Relaxed structures: CaLaCo4Ge4

In CaLaCo4Ge4, one La atom in 4 was replaced by Sr, Y or Zr. All runs used one cell of 40 atoms, in which the atoms and the lattice relaxed.

CaLaCo4Ge4 (P4/mmm), relaxed in HSE06:
{"group": "P4/mmm", "cell": {"a": 3.999, "c": 10.207}, "sites": [["Ca", "1a", 0, 0, 0], ["Co", "4i", 0, 0.5, 0.2465], ["Ge", "2g", 0, 0, 0.3592], ["Ge", "2h", 0.5, 0.5, 0.1308], ["La", "1d", 0.5, 0.5, 0.5]]}

Sr substituting for La in CaLaCo4Ge4 (P4/mmm), 1 in 4, relaxed in r2SCAN:
{"group": "I4/mmm", "cell": {"a": 7.951, "c": 20.909}, "sites": [["Ca", "8f", 0.25, 0.25, 0.25], ["Co", "16n", 0, 0.2495, 0.1279], ["Co", "16n", 0, 0.2501, 0.3722], ["Ge", "4e", 0, 0, 0.1862], ["Ge", "4e", 0, 0, 0.3142], ["Ge", "8g", 0, 0.5, 0.1854], ["Ge", "16m", 0.2496, 0.2496, 0.0713], ["La", "2a", 0, 0, 0], ["La", "4c", 0, 0.5, 0], ["Sr", "2b", 0, 0, 0.5]]}

Sr substituting for La in CaLaCo4Ge4 (P4/mmm), 1 in 4, relaxed in PBEsol:
{"group": "I4/mmm", "cell": {"a": 7.905, "c": 20.652}, "sites": [["Ca", "8f", 0.25, 0.25, 0.25], ["Co", "16n", 0, 0.2494, 0.1273], ["Co", "16n", 0, 0.2502, 0.3729], ["Ge", "4e", 0, 0, 0.1865], ["Ge", "4e", 0, 0, 0.314], ["Ge", "8g", 0, 0.5, 0.1858], ["Ge", "16m", 0.2495, 0.2495, 0.0694], ["La", "2a", 0, 0, 0], ["La", "4c", 0, 0.5, 0], ["Sr", "2b", 0, 0, 0.5]]}

Sr substituting for La in CaLaCo4Ge4 (P4/mmm), 1 in 4, relaxed in HSE06:
{"group": "I4/mmm", "cell": {"a": 7.992, "c": 20.483}, "sites": [["Ca", "8f", 0.25, 0.25, 0.25], ["Co", "16n", 0, 0.2498, 0.1273], ["Co", "16n", 0, 0.2503, 0.3729], ["Ge", "4e", 0, 0, 0.1848], ["Ge", "4e", 0, 0, 0.3156], ["Ge", "8g", 0, 0.5, 0.1843], ["Ge", "16m", 0.2495, 0.2495, 0.0711], ["La", "2a", 0, 0, 0], ["La", "4c", 0, 0.5, 0], ["Sr", "2b", 0, 0, 0.5]]}

Y substituting for La in CaLaCo4Ge4 (P4/mmm), 1 in 4, relaxed in r2SCAN:
{"group": "I4/mmm", "cell": {"a": 7.946, "c": 20.638}, "sites": [["Ca", "8f", 0.25, 0.25, 0.25], ["Co", "16n", 0, 0.2477, 0.3737], ["Co", "16n", 0, 0.2498, 0.1259], ["Ge", "4e", 0, 0, 0.1851], ["Ge", "4e", 0, 0, 0.3134], ["Ge", "8g", 0, 0.5, 0.1844], ["Ge", "16m", 0.248, 0.248, 0.4315], ["La", "2a", 0, 0, 0], ["La", "4c", 0, 0.5, 0], ["Y", "2b", 0, 0, 0.5]]}

Y substituting for La in CaLaCo4Ge4 (P4/mmm), 1 in 4, relaxed in PBEsol:
{"group": "I4/mmm", "cell": {"a": 7.896, "c": 20.438}, "sites": [["Ca", "8f", 0.25, 0.25, 0.25], ["Co", "16n", 0, 0.2479, 0.374], ["Co", "16n", 0, 0.2498, 0.1256], ["Ge", "4e", 0, 0, 0.1854], ["Ge", "4e", 0, 0, 0.3131], ["Ge", "8g", 0, 0.5, 0.185], ["Ge", "16m", 0.2482, 0.2482, 0.4328], ["La", "2a", 0, 0, 0], ["La", "4c", 0, 0.5, 0], ["Y", "2b", 0, 0, 0.5]]}

Y substituting for La in CaLaCo4Ge4 (P4/mmm), 1 in 4, relaxed in HSE06:
{"group": "I4/mmm", "cell": {"a": 7.978, "c": 20.282}, "sites": [["Ca", "8f", 0.25, 0.25, 0.25], ["Co", "16n", 0, 0.2479, 0.3744], ["Co", "16n", 0, 0.2499, 0.1257], ["Ge", "4e", 0, 0, 0.1841], ["Ge", "4e", 0, 0, 0.3147], ["Ge", "8g", 0, 0.5, 0.1835], ["Ge", "16m", 0.2486, 0.2486, 0.4313], ["La", "2a", 0, 0, 0], ["La", "4c", 0, 0.5, 0], ["Y", "2b", 0, 0, 0.5]]}

Zr substituting for La in CaLaCo4Ge4 (P4/mmm), 1 in 4, relaxed in r2SCAN:
{"group": "I4/mmm", "cell": {"a": 7.919, "c": 20.517}, "sites": [["Ca", "8f", 0.25, 0.25, 0.25], ["Co", "16n", 0, 0.2456, 0.3737], ["Co", "16n", 0, 0.2501, 0.1242], ["Ge", "4e", 0, 0, 0.1837], ["Ge", "4e", 0, 0, 0.312], ["Ge", "8g", 0, 0.5, 0.1836], ["Ge", "16m", 0.2444, 0.2444, 0.4334], ["La", "2a", 0, 0, 0], ["La", "4c", 0, 0.5, 0], ["Zr", "2b", 0, 0, 0.5]]}

Zr substituting for La in CaLaCo4Ge4 (P4/mmm), 1 in 4, relaxed in PBEsol:
{"group": "I4/mmm", "cell": {"a": 7.867, "c": 20.355}, "sites": [["Ca", "8f", 0.25, 0.25, 0.25], ["Co", "16n", 0, 0.2457, 0.3739], ["Co", "16n", 0, 0.2504, 0.1239], ["Ge", "4e", 0, 0, 0.184], ["Ge", "4e", 0, 0, 0.3115], ["Ge", "8g", 0, 0.5, 0.1843], ["Ge", "16m", 0.2446, 0.2446, 0.4345], ["La", "2a", 0, 0, 0], ["La", "4c", 0, 0.5, 0], ["Zr", "2b", 0, 0, 0.5]]}

Zr substituting for La in CaLaCo4Ge4 (P4/mmm), 1 in 4, relaxed in HSE06:
{"group": "I4/mmm", "cell": {"a": 7.946, "c": 20.195}, "sites": [["Ca", "8f", 0.25, 0.25, 0.25], ["Co", "16n", 0, 0.246, 0.3739], ["Co", "16n", 0, 0.25, 0.1238], ["Ge", "4e", 0, 0, 0.1829], ["Ge", "4e", 0, 0, 0.3131], ["Ge", "8g", 0, 0.5, 0.1827], ["Ge", "16m", 0.2444, 0.2444, 0.433], ["La", "2a", 0, 0, 0], ["La", "4c", 0, 0.5, 0], ["Zr", "2b", 0, 0, 0.5]]}
